Relaxed structures: P63/mmc MoS2(0001) on P-3m1 SrMg2Bi2(0001)

7 cells of MoS2(0001) on 3 of SrMg2Bi2(0001), with [5-4-10] along [1-100]; the film is strained by −1.1% and −1.1% in the plane and +1.3% along its normal. The learned potential PET-MAD placed the film on the substrate, for up to three pairs of terminations. DFT then relaxed up to 6 Å on each side of the interface, with the rest of the substrate held and the rest of the film rigid, and the same atoms of each slab alone.

The interface (18 Bi, 18 Mg, 28 Mo, 56 S and 9 Sr atoms), relaxed in r2SCAN+rVV10:
129
Lattice="0 8.3066 0 -7.1937 -4.1533 0 0 0 60.48" pbc="T T F"
Mg -4.798 -2.765 7.317
Mg -2.4 1.388 7.317
Mg -0.003 5.541 7.317
Bi -2.398 -1.383 7.889
Bi -4.796 2.771 7.889
Bi 0 2.771 7.889
Sr -7.19 -4.151 10.018
Sr -4.792 0.002 10.018
Sr -2.394 4.156 10.018
Bi -4.796 -2.769 12.047
Bi -2.398 1.384 12.047
Bi 0 5.538 12.047
Mg -2.398 -1.384 13.008
Mg -4.796 2.769 13.008
Mg 0 2.769 13.008
Mg -4.796 -2.769 14.998
Mg -2.398 1.384 14.998
Mg 0 5.538 14.998
Bi -2.398 -1.384 15.959
Bi -4.796 2.769 15.959
Bi 0 2.769 15.959
Sr -4.796 0 17.972
Sr 0 0 17.972
Sr -2.398 4.153 17.972
Bi -4.796 -2.769 19.986
Bi -2.398 1.384 19.986
Bi 0 5.538 19.986
Mg -2.398 -1.384 20.947
Mg -4.796 2.769 20.947
Mg 0 2.769 20.947
Mg -4.796 -2.769 22.937
Mg -2.398 1.384 22.937
Mg 0 5.538 22.937
Bi -2.398 -1.384 23.898
Bi -4.796 2.769 23.898
Bi 0 2.769 23.898
Sr -4.805 0.01 25.922
Sr -2.386 4.155 25.922
Sr -0.007 8.296 25.923
Bi -4.796 -2.77 27.902
Bi -2.4 1.384 28.023
Bi -0.001 5.538 28.032
Mg -7.147 -1.415 28.807
Mg -2.443 -1.41 28.809
Mg -4.792 2.819 28.808
S -6.539 -2.145 31.419
S -3.406 -1.553 31.419
S -5.479 0.818 31.423
S -4.459 3.744 31.42
S -1.371 4.355 31.422
S -0.362 7.334 31.422
S -2.404 1.401 31.48
Mo -5.143 -0.967 32.985
Mo -2.054 -0.371 33.029
Mo -4.112 1.981 33.03
Mo -1.046 2.588 33.029
Mo -6.179 4.363 32.984
Mo -3.084 4.955 32.985
Mo -0.006 5.552 32.994
S -6.504 -2.161 34.561
S -3.438 -1.575 34.561
S -5.495 0.795 34.574
S -2.403 1.4 34.613
S -4.463 3.783 34.561
S -1.383 4.38 34.573
S -0.334 7.332 34.573
S -5.143 -0.975 37.69
S -2.06 -0.382 37.69
S -4.115 1.992 37.69
S -1.032 2.585 37.69
S -6.17 4.365 37.69
S -3.087 4.958 37.69
S -0.004 5.551 37.69
Mo -6.513 -2.163 39.256
Mo -3.43 -1.569 39.256
Mo -5.485 0.804 39.256
Mo -2.402 1.397 39.256
Mo -4.457 3.771 39.256
Mo -1.374 4.364 39.256
Mo -0.347 7.33 39.256
S -5.143 -0.975 40.821
S -2.06 -0.382 40.821
S -4.115 1.991 40.821
S -1.032 2.585 40.821
S -6.17 4.365 40.821
S -3.087 4.958 40.821
S -0.004 5.551 40.821
S -6.517 -2.154 43.967
S -3.434 -1.561 43.967
S -5.489 0.813 43.967
S -2.406 1.406 43.967
S -4.462 3.779 43.967
S -1.379 4.373 43.967
S -0.351 7.339 43.967
Mo -5.146 -0.966 45.533
Mo -2.063 -0.373 45.533
Mo -4.118 2 45.533
Mo -1.035 2.594 45.533
Mo -6.174 4.374 45.533
Mo -3.091 4.967 45.533
Mo -0.008 5.56 45.533
S -6.518 -2.153 47.098
S -3.434 -1.56 47.098
S -5.49 0.814 47.098
S -2.407 1.407 47.098
S -4.462 3.78 47.098
S -1.379 4.374 47.098
S -0.351 7.34 47.098
S -5.149 -0.963 50.147
S -2.066 -0.369 50.147
S -4.121 2.004 50.147
S -1.038 2.597 50.147
S -6.176 4.377 50.147
S -3.093 4.971 50.147
S -0.01 5.564 50.147
Mo -6.517 -2.151 51.712
Mo -3.434 -1.558 51.712
Mo -5.49 0.816 51.712
Mo -2.407 1.409 51.712
Mo -4.462 3.782 51.712
Mo -1.379 4.376 51.712
Mo -0.351 7.342 51.712
S -5.149 -0.964 53.276
S -2.066 -0.371 53.276
S -4.121 2.003 53.276
S -1.038 2.596 53.276
S -6.176 4.376 53.276
S -3.093 4.969 53.276
S -0.01 5.563 53.276

The strained slab of P63/mmc MoS2(0001) alone (28 Mo and 56 S atoms), relaxed in r2SCAN+rVV10:
84
Lattice="0 8.3066 0 -7.1937 -4.1533 0 0 0 35.84" pbc="T T F"
S -6.515 -2.156 7.038
S -3.431 -1.563 7.039
S -5.488 0.81 7.038
S -2.404 1.403 7.038
S -4.46 3.777 7.038
S -1.377 4.37 7.038
S -0.349 7.337 7.038
Mo -5.146 -0.971 8.602
Mo -2.063 -0.378 8.602
Mo -4.119 1.995 8.602
Mo -1.036 2.589 8.602
Mo -6.174 4.369 8.602
Mo -3.091 4.962 8.602
Mo -0.008 5.556 8.602
S -6.516 -2.157 10.166
S -3.434 -1.563 10.166
S -5.489 0.811 10.166
S -2.406 1.403 10.166
S -4.461 3.776 10.166
S -1.378 4.37 10.166
S -0.35 7.337 10.166
S -5.139 -0.97 13.216
S -2.056 -0.376 13.216
S -4.112 1.997 13.216
S -1.029 2.59 13.216
S -6.167 4.37 13.216
S -3.084 4.964 13.216
S -0.001 5.557 13.216
Mo -6.509 -2.157 14.782
Mo -3.426 -1.564 14.782
Mo -5.482 0.809 14.782
Mo -2.399 1.403 14.782
Mo -4.454 3.776 14.782
Mo -1.371 4.369 14.782
Mo -0.343 7.336 14.782
S -5.139 -0.97 16.348
S -2.056 -0.377 16.348
S -4.112 1.997 16.348
S -1.029 2.59 16.348
S -6.167 4.37 16.348
S -3.084 4.963 16.348
S -0.001 5.557 16.348
S -6.514 -2.148 19.493
S -3.431 -1.555 19.493
S -5.486 0.818 19.493
S -2.403 1.411 19.493
S -4.458 3.785 19.493
S -1.375 4.378 19.493
S -0.348 7.345 19.493
Mo -5.143 -0.961 21.059
Mo -2.06 -0.368 21.059
Mo -4.115 2.006 21.059
Mo -1.032 2.599 21.059
Mo -6.17 4.379 21.059
Mo -3.087 4.972 21.059
Mo -0.004 5.566 21.059
S -6.514 -2.148 22.624
S -3.431 -1.554 22.624
S -5.487 0.819 22.624
S -2.404 1.412 22.624
S -4.459 3.786 22.624
S -1.376 4.379 22.624
S -0.348 7.346 22.624
S -5.145 -0.957 25.673
S -2.062 -0.364 25.673
S -4.118 2.009 25.673
S -1.035 2.603 25.673
S -6.173 4.383 25.673
S -3.09 4.976 25.673
S -0.007 5.569 25.673
Mo -6.514 -2.146 27.238
Mo -3.431 -1.552 27.238
Mo -5.486 0.821 27.238
Mo -2.403 1.415 27.238
Mo -4.459 3.788 27.238
Mo -1.376 4.381 27.238
Mo -0.348 7.348 27.238
S -5.145 -0.959 28.802
S -2.062 -0.365 28.802
S -4.118 2.008 28.802
S -1.035 2.601 28.802
S -6.173 4.381 28.802
S -3.09 4.975 28.802
S -0.007 5.568 28.802
